Relaxed structures from a DFT study of these cases:
- the reaction [C2H2O2]H* + RuO4 → [C2H2O2]ORuO2(OH)* at a full inhibitor layer of acetic acid (bound by AcOH + NH2* → C2H3O2* + NH3; 4.3 per nm²), less one molecule per cell, on amorphous Si3N4 with 4.3 NH2 and 4.3 NH per nm²
- RuO4 adsorbed on a full inhibitor layer of acetic acid (bound by AcOH + NH2* → C2H3O2* + NH3; 4.3 per nm²), less one molecule per cell, on amorphous Si3N4 with 4.3 NH2 and 4.3 NH per nm²
- the reaction RuO4 → RuO4* (in which the surface's Si-N bond parts) at a full inhibitor layer of acetic acid (bound by AcOH + NH2* → C2H3O2* + NH3; 4.3 per nm²), less one molecule per cell, on amorphous Si3N4 with 4.3 NH2 and 4.3 NH per nm²
- the reaction RuO4 → RuO4* (in which the surface's Si-N bond parts) at a full inhibitor layer of acetic acid (bound by AcOH + NH2* → C2H3O2* + NH3; 4.3 per nm²) on amorphous Si3N4 with 4.3 NH2 and 4.3 NH per nm²
- the reaction [C2H2O2]H* + RuO4 → [C2H2O2]ORuO2(OH)* at a full inhibitor layer of acetic acid (bound by AcOH + NH2* → C2H3O2* + NH3; 4.3 per nm²) on amorphous Si3N4 with 4.3 NH2 and 4.3 NH per nm²
- RuO4 adsorbed on a full inhibitor layer of acetic acid (bound by AcOH + NH2* → C2H3O2* + NH3; 4.3 per nm²) on amorphous Si3N4 with 4.3 NH2 and 4.3 NH per nm²

They can include metastable forms and reference structures, such as a clean host or a free molecule. Learned potentials proposed many of the starting structures, and made any amorphous part.

A slab (C8H32N42O12RuSi31), relaxed in r2SCAN+rVV10 with the first 39 atoms held:
126
Lattice="10.7284 0 0 0.5929 10.8538 0 0 0 25" pbc="T T F"
H 2.188 4.547 6
H 5.754 2.33 6.18
H 10.494 4.261 6.169
H 3.997 7.335 6.398
H 6.981 8.052 6.418
H 3.483 2.948 6.589
H 6.258 10.457 6.727
H 5.228 4.859 6.786
Si 1.007 4.577 6.898
H 1.956 8.568 7.009
H 10.335 1.802 7.179
N 3.734 6.919 7.282
Si 5.192 1.868 7.478
N 3.711 2.662 7.536
N 8.811 6.255 7.483
H 2.967 10.382 7.474
N 5.474 0.144 7.553
H 8.732 0.884 7.606
H 11.187 8.916 7.608
N 0.959 6.191 7.706
Si 7.428 7.49 7.714
N 8.138 0.096 7.828
Si 4.791 5.75 7.882
Si 2.231 7.385 7.867
N 10.335 8.554 8.019
N 1.193 3.546 8.275
Si 10.277 6.88 8.401
N 3.258 10.443 8.433
Si 10.619 2.415 8.501
N 6.178 6.616 8.522
Si 6.697 0.455 8.707
N 6.376 2.136 8.839
Si 2.889 3.427 8.774
Si 9.291 9.658 8.783
Si 8.696 4.95 8.914
N 7.897 8.588 8.904
N 9.094 3.269 8.985
N 3.942 4.813 9.137
N 2.371 7.853 9.543
Si 2.264 0.8 9.612
N 0.545 1.141 9.563
Si 3.473 9.26 9.637
Si 7.492 3.033 9.835
N 9.803 5.959 9.783
N 7.268 4.741 9.879
N 3.089 2.264 9.992
N 4.977 8.651 10.033
Si 6.64 8.919 10.037
Si 6.419 6.198 10.217
N 7.108 10.531 10.341
N 9.651 10.524 10.308
Si 3.927 5.091 10.83
N 3.419 10.564 10.809
Si 10.528 0.265 10.9
Si 1.958 7.075 11.11
N 7.031 7.59 11.087
N 5.002 6.294 11.228
N 2.297 5.345 11.275
Si 10.029 5.752 11.448
N 7.761 2.466 11.461
Si 8.434 10.328 11.504
Si 3.666 2.454 11.613
N 4.654 3.8 11.643
Si 4.695 7.94 11.645
N 0.966 9.684 11.624
N 10.522 4.114 11.813
N 11.101 7.061 11.75
N 3.027 7.999 12.144
N 4.745 1.255 12.178
N 10.477 1.369 12.263
Si 9.414 2.781 12.298
Si 1.442 4.235 12.318
N 8.953 8.852 12.344
Si 4.377 10.703 12.261
Si 10.63 8.576 12.439
Si 6.444 1.721 12.492
N 2.212 2.699 12.545
N 8.69 5.994 12.473
Si 7.938 7.493 12.5
H 4.889 4.112 12.583
N 5.273 9.276 12.619
N 7.404 0.381 12.886
Si 2.134 9.353 12.872
Si 1.273 1.395 13.185
H 8.587 5.315 13.225
N 2.93 10.843 13.304
H 5.459 9.123 13.603
H 7.835 10.688 13.719
O 6.241 2.729 13.829
N 9.009 3.305 13.883
O 1.323 4.891 13.882
O 7.018 7.549 13.913
N 0.84 8.821 13.88
O 3.527 5.233 14.174
H 9.82 3.595 14.415
H 8.417 2.723 14.456
C 2.396 5.255 14.606
O 0.727 1.701 14.735
H 0.85 8.21 14.681
C 5.797 2.198 14.999
O 5.64 1.007 15.148
C 7.641 7.481 15.114
O 8.837 7.349 15.218
O 3.638 8.664 15.201
O 2.61 2.505 15.675
H 4.897 3.996 15.654
C 1.486 2.085 15.785
C 5.59 3.246 16.039
C 2.021 5.679 15.992
H 1.23 6.431 15.968
H 5.776 7.049 16.065
H 6.541 3.749 16.231
C 6.681 7.628 16.25
H 6.392 8.682 16.311
H 1.622 4.815 16.526
H 2.896 6.047 16.522
Ru 3.211 9.181 16.759
H 5.198 2.797 16.945
O 1.53 9.112 16.914
H 10.547 2.54 17.03
O 3.743 10.76 17.006
C 0.733 1.945 17.073
H 0.422 0.905 17.197
H 7.152 7.34 17.185
H 1.352 2.257 17.908
O 3.938 8.172 17.904

A slab (C8H32N42O12RuSi31), relaxed in r2SCAN+rVV10 with the first 39 atoms held:
126
Lattice="10.7284 0 0 0.5929 10.8538 0 0 0 25" pbc="T T F"
H 2.188 4.547 6
H 5.754 2.33 6.18
H 10.494 4.261 6.169
H 3.997 7.335 6.398
H 6.981 8.052 6.418
H 3.483 2.948 6.589
H 6.258 10.457 6.727
H 5.228 4.859 6.786
Si 1.007 4.577 6.898
H 1.956 8.568 7.009
H 10.335 1.802 7.179
N 3.734 6.919 7.282
Si 5.192 1.868 7.478
N 3.711 2.662 7.536
N 8.811 6.255 7.483
H 2.967 10.382 7.474
N 5.474 0.144 7.553
H 8.732 0.884 7.606
H 11.187 8.916 7.608
N 0.959 6.191 7.706
Si 7.428 7.49 7.714
N 8.138 0.096 7.828
Si 4.791 5.75 7.882
Si 2.231 7.385 7.867
N 10.335 8.554 8.019
N 1.193 3.546 8.275
Si 10.277 6.88 8.401
N 3.258 10.443 8.433
Si 10.619 2.415 8.501
N 6.178 6.616 8.522
Si 6.697 0.455 8.707
N 6.376 2.136 8.839
Si 2.889 3.427 8.774
Si 9.291 9.658 8.783
Si 8.696 4.95 8.914
N 7.897 8.588 8.904
N 9.094 3.269 8.985
N 3.942 4.813 9.137
N 2.371 7.853 9.543
Si 2.261 0.797 9.615
N 0.539 1.141 9.566
Si 3.478 9.262 9.637
Si 7.493 3.032 9.835
N 9.802 5.96 9.784
N 7.268 4.741 9.88
N 3.088 2.263 9.991
N 4.976 8.643 10.03
Si 6.637 8.917 10.036
Si 6.419 6.198 10.215
N 7.106 10.528 10.34
N 9.646 10.515 10.316
Si 3.93 5.092 10.83
N 3.41 10.561 10.811
Si 10.522 0.267 10.906
Si 1.958 7.076 11.109
N 7.043 7.585 11.078
N 5.005 6.294 11.233
N 2.299 5.346 11.275
Si 10.03 5.75 11.448
N 7.765 2.464 11.457
Si 8.427 10.322 11.51
Si 3.666 2.453 11.612
N 4.654 3.798 11.638
Si 4.695 7.941 11.645
N 0.95 9.681 11.628
N 11.102 7.059 11.749
N 10.523 4.111 11.804
N 4.741 1.256 12.185
N 3.026 8 12.151
N 10.479 1.364 12.275
Si 9.417 2.78 12.303
Si 1.442 4.229 12.306
Si 4.367 10.706 12.264
Si 10.625 8.567 12.443
N 8.942 8.843 12.37
Si 6.444 1.725 12.489
N 2.212 2.697 12.541
N 8.708 5.998 12.493
Si 7.924 7.477 12.507
H 4.902 4.105 12.577
N 5.269 9.282 12.61
N 7.396 0.382 12.884
Si 2.125 9.363 12.86
Si 1.28 1.394 13.198
H 8.604 5.323 13.249
N 2.928 10.837 13.318
H 5.573 9.154 13.566
H 7.825 10.679 13.714
O 6.246 2.754 13.808
N 9.017 3.308 13.882
O 1.32 4.892 13.871
O 6.919 7.491 13.85
N 0.845 8.803 13.888
O 3.512 5.288 14.176
H 9.819 3.645 14.399
H 8.469 2.711 14.484
C 2.372 5.307 14.588
H 0.919 8.142 14.648
O 0.758 1.737 14.751
C 5.864 2.261 15.01
C 7.184 7.01 15.089
O 5.721 1.074 15.208
O 8.307 9.608 15.349
O 8.25 6.547 15.407
H 5.134 6.647 15.503
O 2.717 2.439 15.618
H 4.947 4.044 15.669
C 1.565 2.115 15.767
C 5.705 3.343 16.023
C 1.988 5.773 15.961
H 0.938 6.056 16.017
C 5.987 7.14 15.977
H 6.648 3.89 16.109
H 5.739 8.199 16.09
O 8.524 1.27 16.209
H 2.633 6.593 16.27
H 2.16 4.939 16.647
Ru 8.923 10.502 16.641
H 10.66 2.688 17.015
H 5.411 2.918 16.978
H 6.192 6.706 16.951
C 0.844 2.093 17.078
O 10.427 9.877 17.078
H 0.54 1.066 17.294
H 1.491 2.46 17.869
O 7.875 10.388 17.955

A slab (C8H32N42O12RuSi31), relaxed in r2SCAN+rVV10 with the first 39 atoms held:
126
Lattice="10.7284 0 0 0.5929 10.8538 0 0 0 25" pbc="T T F"
H 2.188 4.547 6
H 5.754 2.33 6.18
H 10.494 4.261 6.169
H 3.997 7.335 6.398
H 6.981 8.052 6.418
H 3.483 2.948 6.589
H 6.258 10.457 6.727
H 5.228 4.859 6.786
Si 1.007 4.577 6.898
H 1.956 8.568 7.009
H 10.335 1.802 7.179
N 3.734 6.919 7.282
Si 5.192 1.868 7.478
N 3.711 2.662 7.536
N 8.811 6.255 7.483
H 2.967 10.382 7.474
N 5.474 0.144 7.553
H 8.732 0.884 7.606
H 11.187 8.916 7.608
N 0.959 6.191 7.706
Si 7.428 7.49 7.714
N 8.138 0.096 7.828
Si 4.791 5.75 7.882
Si 2.231 7.385 7.867
N 10.335 8.554 8.019
N 1.193 3.546 8.275
Si 10.277 6.88 8.401
N 3.258 10.443 8.433
Si 10.619 2.415 8.501
N 6.178 6.616 8.522
Si 6.697 0.455 8.707
N 6.376 2.136 8.839
Si 2.889 3.427 8.774
Si 9.291 9.658 8.783
Si 8.696 4.95 8.914
N 7.897 8.588 8.904
N 9.094 3.269 8.985
N 3.942 4.813 9.137
N 2.371 7.853 9.543
Si 2.261 0.797 9.615
N 0.539 1.141 9.567
Si 3.478 9.262 9.637
Si 7.493 3.032 9.835
N 9.801 5.96 9.784
N 7.268 4.741 9.881
N 3.088 2.263 9.991
N 4.976 8.643 10.029
Si 6.637 8.917 10.036
Si 6.419 6.198 10.216
N 7.106 10.529 10.34
N 9.647 10.515 10.316
Si 3.93 5.092 10.83
N 3.41 10.561 10.812
Si 10.522 0.267 10.906
Si 1.959 7.076 11.109
N 7.041 7.587 11.079
N 5.006 6.293 11.233
N 2.3 5.346 11.275
Si 10.029 5.75 11.448
N 7.764 2.464 11.457
Si 8.427 10.322 11.51
Si 3.665 2.452 11.613
N 4.654 3.798 11.639
Si 4.697 7.941 11.644
N 0.95 9.682 11.63
N 11.102 7.058 11.749
N 10.523 4.111 11.805
N 4.741 1.256 12.187
N 3.026 8 12.15
N 10.479 1.365 12.275
Si 9.416 2.78 12.304
Si 1.441 4.228 12.306
Si 4.367 10.706 12.265
Si 10.626 8.567 12.444
N 8.943 8.844 12.371
Si 6.444 1.725 12.488
N 2.211 2.697 12.541
N 8.707 5.998 12.494
Si 7.925 7.478 12.508
H 4.9 4.106 12.578
N 5.269 9.282 12.61
N 7.395 0.382 12.884
Si 2.125 9.362 12.861
Si 1.279 1.394 13.199
H 8.604 5.324 13.251
N 2.928 10.836 13.319
H 5.579 9.154 13.564
H 7.826 10.681 13.714
O 6.245 2.754 13.808
N 9.016 3.308 13.883
O 1.322 4.893 13.871
O 6.922 7.498 13.853
N 0.847 8.799 13.89
O 3.515 5.284 14.179
H 9.819 3.643 14.4
H 8.47 2.708 14.483
C 2.373 5.308 14.588
H 0.923 8.129 14.641
O 0.756 1.738 14.751
C 5.87 2.261 15.012
C 7.188 7.023 15.095
O 5.737 1.074 15.213
O 8.253 6.555 15.41
O 8.333 9.624 15.369
H 5.147 6.643 15.529
O 2.715 2.439 15.621
H 4.93 4.031 15.671
C 1.561 2.119 15.768
C 5.702 3.344 16.022
C 1.989 5.785 15.958
H 0.928 6.018 16.027
C 5.994 7.162 15.985
H 6.636 3.906 16.099
H 5.729 8.22 16.067
O 8.508 1.298 16.237
H 2.598 6.646 16.233
H 2.22 4.981 16.661
Ru 8.864 10.54 16.683
H 10.661 2.716 17.01
H 5.421 2.919 16.981
H 6.209 6.759 16.971
C 0.835 2.105 17.077
O 10.334 9.917 17.229
H 0.514 1.083 17.292
H 1.485 2.464 17.87
O 7.734 10.452 17.927

A slab (C8H32N42O8Si31), relaxed in r2SCAN+rVV10 with the first 39 atoms held:
121
Lattice="10.7284 0 0 0.5929 10.8538 0 0 0 25" pbc="T T F"
H 2.188 4.547 6
H 5.754 2.33 6.18
H 10.494 4.261 6.169
H 3.997 7.335 6.398
H 6.981 8.052 6.418
H 3.483 2.948 6.589
H 6.258 10.457 6.727
H 5.228 4.859 6.786
Si 1.007 4.577 6.898
H 1.956 8.568 7.009
H 10.335 1.802 7.179
N 3.734 6.919 7.282
Si 5.192 1.868 7.478
N 3.711 2.662 7.536
N 8.811 6.255 7.483
H 2.967 10.382 7.474
N 5.474 0.144 7.553
H 8.732 0.884 7.606
H 11.187 8.916 7.608
N 0.959 6.191 7.706
Si 7.428 7.49 7.714
N 8.138 0.096 7.828
Si 4.791 5.75 7.882
Si 2.231 7.385 7.867
N 10.335 8.554 8.019
N 1.193 3.546 8.275
Si 10.277 6.88 8.401
N 3.258 10.443 8.433
Si 10.619 2.415 8.501
N 6.178 6.616 8.522
Si 6.697 0.455 8.707
N 6.376 2.136 8.839
Si 2.889 3.427 8.774
Si 9.291 9.658 8.783
Si 8.696 4.95 8.914
N 7.897 8.588 8.904
N 9.094 3.269 8.985
N 3.942 4.813 9.137
N 2.371 7.853 9.543
Si 2.259 0.796 9.614
N 0.538 1.14 9.565
Si 3.479 9.263 9.638
Si 7.492 3.033 9.834
N 9.802 5.959 9.784
N 7.271 4.741 9.885
N 3.085 2.263 9.991
N 4.977 8.645 10.031
Si 6.637 8.919 10.035
Si 6.42 6.199 10.214
N 7.107 10.53 10.343
N 9.647 10.513 10.316
Si 3.932 5.091 10.829
N 3.404 10.563 10.813
Si 10.522 0.266 10.904
Si 1.962 7.074 11.107
N 7.039 7.589 11.083
N 5.008 6.291 11.234
N 2.302 5.344 11.275
Si 10.03 5.751 11.448
N 7.762 2.461 11.458
Si 8.43 10.319 11.512
Si 3.667 2.451 11.609
N 4.657 3.795 11.637
Si 4.701 7.941 11.64
N 0.952 9.684 11.631
N 11.104 7.057 11.747
N 10.523 4.111 11.809
N 3.03 7.997 12.148
N 4.741 1.254 12.182
N 10.478 1.367 12.271
Si 9.413 2.779 12.298
Si 1.443 4.228 12.305
Si 4.365 10.706 12.262
Si 10.632 8.565 12.443
N 8.949 8.845 12.377
Si 6.443 1.719 12.486
N 2.215 2.698 12.544
N 8.708 6.001 12.496
Si 7.929 7.483 12.507
H 4.898 4.104 12.576
N 5.266 9.283 12.613
N 7.397 0.378 12.889
Si 2.129 9.36 12.857
Si 1.279 1.393 13.192
H 8.607 5.318 13.245
N 2.926 10.838 13.321
H 5.546 9.152 13.575
H 7.836 10.696 13.73
O 6.244 2.742 13.814
N 9.001 3.314 13.876
O 1.329 4.895 13.872
O 6.932 7.513 13.861
N 0.858 8.786 13.887
O 3.528 5.26 14.168
H 8.374 2.764 14.44
H 9.804 3.591 14.424
C 2.388 5.297 14.582
H 0.942 8.094 14.616
O 0.735 1.757 14.735
C 5.828 2.231 15.001
C 7.217 7.045 15.099
O 5.686 1.044 15.181
O 8.313 6.667 15.428
H 5.188 6.538 15.478
H 4.887 4.006 15.649
O 2.671 2.428 15.674
C 1.502 2.147 15.771
C 5.632 3.302 16.021
C 2.021 5.781 15.954
H 0.968 6.048 16.025
C 6.001 7.075 15.973
H 5.68 8.112 16.103
H 6.568 3.852 16.151
H 2.658 6.621 16.23
H 2.225 4.967 16.654
H 10.585 2.869 16.923
H 6.223 6.636 16.942
C 0.71 2.199 17.043
H 5.302 2.865 16.958
H 0.306 1.208 17.257
H 1.338 2.533 17.864

A slab (C8H32N42O12RuSi31), relaxed in r2SCAN+rVV10 with the first 39 atoms held:
126
Lattice="10.7284 0 0 0.5929 10.8538 0 0 0 25" pbc="T T F"
H 2.188 4.547 6
H 5.754 2.33 6.18
H 10.494 4.261 6.169
H 3.997 7.335 6.398
H 6.981 8.052 6.418
H 3.483 2.948 6.589
H 6.258 10.457 6.727
H 5.228 4.859 6.786
Si 1.007 4.577 6.898
H 1.956 8.568 7.009
H 10.335 1.802 7.179
N 3.734 6.919 7.282
Si 5.192 1.868 7.478
N 3.711 2.662 7.536
N 8.811 6.255 7.483
H 2.967 10.382 7.474
N 5.474 0.144 7.553
H 8.732 0.884 7.606
H 11.187 8.916 7.608
N 0.959 6.191 7.706
Si 7.428 7.49 7.714
N 8.138 0.096 7.828
Si 4.791 5.75 7.882
Si 2.231 7.385 7.867
N 10.335 8.554 8.019
N 1.193 3.546 8.275
Si 10.277 6.88 8.401
N 3.258 10.443 8.433
Si 10.619 2.415 8.501
N 6.178 6.616 8.522
Si 6.697 0.455 8.707
N 6.376 2.136 8.839
Si 2.889 3.427 8.774
Si 9.291 9.658 8.783
Si 8.696 4.95 8.914
N 7.897 8.588 8.904
N 9.094 3.269 8.985
N 3.942 4.813 9.137
N 2.371 7.853 9.543
Si 2.264 0.798 9.614
N 0.545 1.148 9.567
Si 3.478 9.262 9.636
Si 7.49 3.031 9.84
N 9.795 5.965 9.79
N 7.274 4.741 9.894
N 3.093 2.263 9.989
N 4.975 8.64 10.02
Si 6.633 8.92 10.033
Si 6.415 6.197 10.212
N 7.11 10.53 10.339
N 9.652 10.531 10.305
Si 3.933 5.085 10.83
N 3.41 10.562 10.81
Si 10.526 0.275 10.903
Si 1.967 7.069 11.103
N 7.028 7.588 11.086
N 5.004 6.289 11.232
N 2.302 5.339 11.27
N 7.755 2.455 11.465
Si 10.033 5.755 11.457
Si 8.438 10.323 11.498
Si 3.668 2.451 11.61
N 4.661 3.794 11.642
Si 4.699 7.94 11.634
N 0.959 9.69 11.621
N 0.386 7.056 11.743
N 10.522 4.114 11.804
N 3.03 7.998 12.144
N 4.741 1.251 12.179
N 10.476 1.369 12.277
Si 9.413 2.782 12.303
Si 1.443 4.227 12.304
N 8.968 8.842 12.327
Si 4.362 10.707 12.262
Si 10.643 8.568 12.424
Si 6.442 1.695 12.492
N 2.211 2.694 12.535
N 8.741 6.033 12.545
Si 7.94 7.499 12.492
H 4.887 4.109 12.583
N 5.258 9.284 12.599
N 7.393 0.352 12.885
Si 2.132 9.363 12.852
Si 1.278 1.395 13.198
H 8.532 5.291 13.218
N 2.927 10.837 13.319
H 5.662 9.186 13.518
H 7.876 10.655 13.727
O 6.241 2.678 13.853
N 8.993 3.342 13.861
O 1.34 4.89 13.872
O 7.017 7.657 13.881
N 0.855 8.792 13.88
O 3.551 5.211 14.134
H 9.791 3.651 14.403
H 8.388 2.795 14.453
C 2.423 5.26 14.573
H 0.953 8.091 14.599
O 0.757 1.742 14.751
C 5.798 2.166 15.014
O 5.576 0.974 15.152
C 7.264 7.347 15.164
O 2.74 2.373 15.613
O 7.561 6.255 15.559
O 8.131 9.471 15.626
H 4.936 3.943 15.737
C 1.579 2.08 15.768
H 6.108 9.007 15.916
C 2.092 5.718 15.962
O 8.535 1.408 16.084
C 5.67 3.205 16.07
H 1.044 5.994 16.065
C 7.108 8.576 16.056
H 6.622 3.73 16.173
H 2.746 6.542 16.241
H 2.303 4.885 16.638
Ru 8.813 10.779 16.807
H 5.885 0.129 16.91
H 10.684 2.639 17.038
H 5.36 2.757 17.008
C 0.875 2.054 17.088
H 7.241 8.279 17.097
H 0.581 1.027 17.317
O 6.551 0.164 17.628
O 9.86 9.924 17.802
H 1.533 2.428 17.868

A slab (C8H32N42O12RuSi31), relaxed in r2SCAN+rVV10 with the first 39 atoms held:
126
Lattice="10.7284 0 0 0.5929 10.8538 0 0 0 25" pbc="T T F"
H 2.188 4.547 6
H 5.754 2.33 6.18
H 10.494 4.261 6.169
H 3.997 7.335 6.398
H 6.981 8.052 6.418
H 3.483 2.948 6.589
H 6.258 10.457 6.727
H 5.228 4.859 6.786
Si 1.007 4.577 6.898
H 1.956 8.568 7.009
H 10.335 1.802 7.179
N 3.734 6.919 7.282
Si 5.192 1.868 7.478
N 3.711 2.662 7.536
N 8.811 6.255 7.483
H 2.967 10.382 7.474
N 5.474 0.144 7.553
H 8.732 0.884 7.606
H 11.187 8.916 7.608
N 0.959 6.191 7.706
Si 7.428 7.49 7.714
N 8.138 0.096 7.828
Si 4.791 5.75 7.882
Si 2.231 7.385 7.867
N 10.335 8.554 8.019
N 1.193 3.546 8.275
Si 10.277 6.88 8.401
N 3.258 10.443 8.433
Si 10.619 2.415 8.501
N 6.178 6.616 8.522
Si 6.697 0.455 8.707
N 6.376 2.136 8.839
Si 2.889 3.427 8.774
Si 9.291 9.658 8.783
Si 8.696 4.95 8.914
N 7.897 8.588 8.904
N 9.094 3.269 8.985
N 3.942 4.813 9.137
N 2.371 7.853 9.543
Si 2.255 0.796 9.612
N 0.534 1.135 9.563
Si 3.482 9.261 9.636
Si 7.493 3.035 9.831
N 9.805 5.955 9.787
N 7.27 4.741 9.883
N 3.079 2.263 9.99
N 4.98 8.645 10.035
Si 6.639 8.916 10.039
Si 6.419 6.198 10.21
N 7.109 10.529 10.349
N 9.646 10.499 10.323
Si 3.927 5.099 10.828
N 3.403 10.562 10.807
Si 10.522 0.257 10.904
Si 1.958 7.077 11.109
N 7.06 7.577 11.07
N 5.008 6.297 11.234
N 2.297 5.345 11.278
N 7.758 2.47 11.456
Si 10.039 5.744 11.452
Si 8.428 10.311 11.523
Si 3.658 2.456 11.606
N 4.648 3.803 11.64
Si 4.695 7.945 11.648
N 0.952 9.679 11.639
N 11.1 7.061 11.749
N 10.522 4.105 11.82
N 4.742 1.259 12.162
N 3.028 7.997 12.151
Si 4.37 10.704 12.249
N 10.48 1.361 12.267
Si 9.419 2.769 12.305
Si 1.445 4.23 12.325
N 8.945 8.842 12.405
Si 6.436 1.717 12.461
N 8.73 5.998 12.518
Si 7.935 7.47 12.497
Si 10.633 8.564 12.461
N 2.218 2.695 12.555
H 4.874 4.122 12.58
N 5.274 9.285 12.607
N 7.387 0.383 12.884
Si 2.134 9.361 12.863
Si 1.272 1.388 13.197
H 8.568 5.291 13.232
N 2.941 10.837 13.315
H 5.52 9.207 13.59
O 6.222 2.766 13.795
O 6.896 7.439 13.819
H 7.98 10.77 13.78
N 9.018 3.237 13.911
O 1.318 4.916 13.87
N 0.867 8.793 13.896
O 3.511 5.27 14.212
H 9.835 3.558 14.418
H 8.547 2.55 14.487
C 2.363 5.321 14.603
H 0.938 8.131 14.653
O 0.804 1.7 14.753
C 5.753 2.327 14.951
O 5.435 1.143 15.09
C 7.157 7.459 15.125
H 5.03 7.486 15.467
O 8.244 7.267 15.621
O 5.878 9.332 15.645
H 4.93 4.103 15.684
C 1.693 1.766 15.794
O 7.725 0.269 15.911
O 2.488 2.664 15.888
C 5.938 7.926 15.892
C 5.669 3.363 16.008
C 1.959 5.836 15.951
H 0.911 6.129 15.976
H 6.632 3.874 16.09
H 2.605 6.662 16.244
H 2.397 10.572 16.223
Ru 6.888 10.599 16.647
H 2.106 5.022 16.664
C 1.531 0.636 16.752
H 0.485 0.533 17.04
H 5.365 2.922 16.952
H 6.01 7.685 16.954
H 7.859 8.509 17.339
H 2.173 0.774 17.617
O 5.29 0.446 17.799
O 7.715 9.346 17.808

A slab (C8H32N42O12RuSi31), relaxed in r2SCAN+rVV10 with the first 39 atoms held:
126
Lattice="10.7284 0 0 0.5929 10.8538 0 0 0 25" pbc="T T F"
H 2.188 4.547 6
H 5.754 2.33 6.18
H 10.494 4.261 6.169
H 3.997 7.335 6.398
H 6.981 8.052 6.418
H 3.483 2.948 6.589
H 6.258 10.457 6.727
H 5.228 4.859 6.786
Si 1.007 4.577 6.898
H 1.956 8.568 7.009
H 10.335 1.802 7.179
N 3.734 6.919 7.282
Si 5.192 1.868 7.478
N 3.711 2.662 7.536
N 8.811 6.255 7.483
H 2.967 10.382 7.474
N 5.474 0.144 7.553
H 8.732 0.884 7.606
H 11.187 8.916 7.608
N 0.959 6.191 7.706
Si 7.428 7.49 7.714
N 8.138 0.096 7.828
Si 4.791 5.75 7.882
Si 2.231 7.385 7.867
N 10.335 8.554 8.019
N 1.193 3.546 8.275
Si 10.277 6.88 8.401
N 3.258 10.443 8.433
Si 10.619 2.415 8.501
N 6.178 6.616 8.522
Si 6.697 0.455 8.707
N 6.376 2.136 8.839
Si 2.889 3.427 8.774
Si 9.291 9.658 8.783
Si 8.696 4.95 8.914
N 7.897 8.588 8.904
N 9.094 3.269 8.985
N 3.942 4.813 9.137
N 2.371 7.853 9.543
Si 2.256 0.796 9.612
N 0.534 1.135 9.561
Si 3.482 9.262 9.637
Si 7.493 3.035 9.831
N 9.805 5.956 9.787
N 7.27 4.742 9.883
N 3.079 2.263 9.99
N 4.979 8.645 10.035
Si 6.639 8.916 10.039
Si 6.418 6.199 10.21
N 7.109 10.529 10.349
N 9.646 10.499 10.322
Si 3.927 5.098 10.828
N 3.403 10.562 10.808
Si 10.523 0.257 10.903
Si 1.958 7.077 11.11
N 7.059 7.578 11.071
N 5.008 6.297 11.234
N 2.297 5.345 11.278
N 7.759 2.471 11.455
Si 10.038 5.745 11.452
Si 8.429 10.311 11.522
Si 3.658 2.456 11.607
N 4.648 3.802 11.64
Si 4.695 7.945 11.648
N 0.952 9.68 11.64
N 11.1 7.06 11.75
N 10.522 4.107 11.822
N 4.741 1.259 12.167
N 3.028 7.997 12.152
N 10.48 1.361 12.263
Si 9.418 2.769 12.304
Si 1.446 4.231 12.324
Si 4.369 10.704 12.251
N 8.945 8.843 12.405
Si 6.437 1.719 12.461
N 8.728 5.998 12.517
Si 7.935 7.471 12.497
Si 10.633 8.564 12.462
N 2.216 2.695 12.553
H 4.872 4.121 12.58
N 5.273 9.286 12.608
N 7.389 0.385 12.883
Si 2.134 9.361 12.865
Si 1.271 1.388 13.195
H 8.567 5.293 13.233
N 2.94 10.838 13.316
H 5.527 9.207 13.589
O 6.223 2.772 13.792
O 6.897 7.443 13.82
H 7.982 10.771 13.778
N 9.018 3.233 13.911
O 1.326 4.909 13.875
N 0.866 8.791 13.897
O 3.524 5.25 14.202
H 9.834 3.562 14.415
H 8.558 2.539 14.487
C 2.38 5.297 14.605
H 0.941 8.123 14.649
O 0.785 1.693 14.748
C 5.777 2.329 14.956
O 5.485 1.14 15.101
C 7.166 7.452 15.125
H 5.041 7.502 15.485
O 8.252 7.242 15.613
H 4.946 4.104 15.683
O 5.91 9.338 15.659
C 1.653 1.751 15.804
O 7.779 0.247 15.894
O 2.514 2.589 15.873
C 5.958 7.931 15.903
C 5.686 3.367 16.01
C 1.992 5.78 15.969
H 0.956 6.111 16.004
H 6.647 3.88 16.094
H 2.669 6.569 16.292
H 2.156 10.579 16.34
Ru 6.945 10.595 16.649
H 2.106 4.935 16.653
C 1.375 0.692 16.814
H 5.383 2.925 16.954
H 6.037 7.687 16.963
H 0.318 0.702 17.086
H 7.91 8.497 17.327
H 2.012 0.815 17.685
O 5.38 0.46 17.817
O 7.772 9.332 17.801
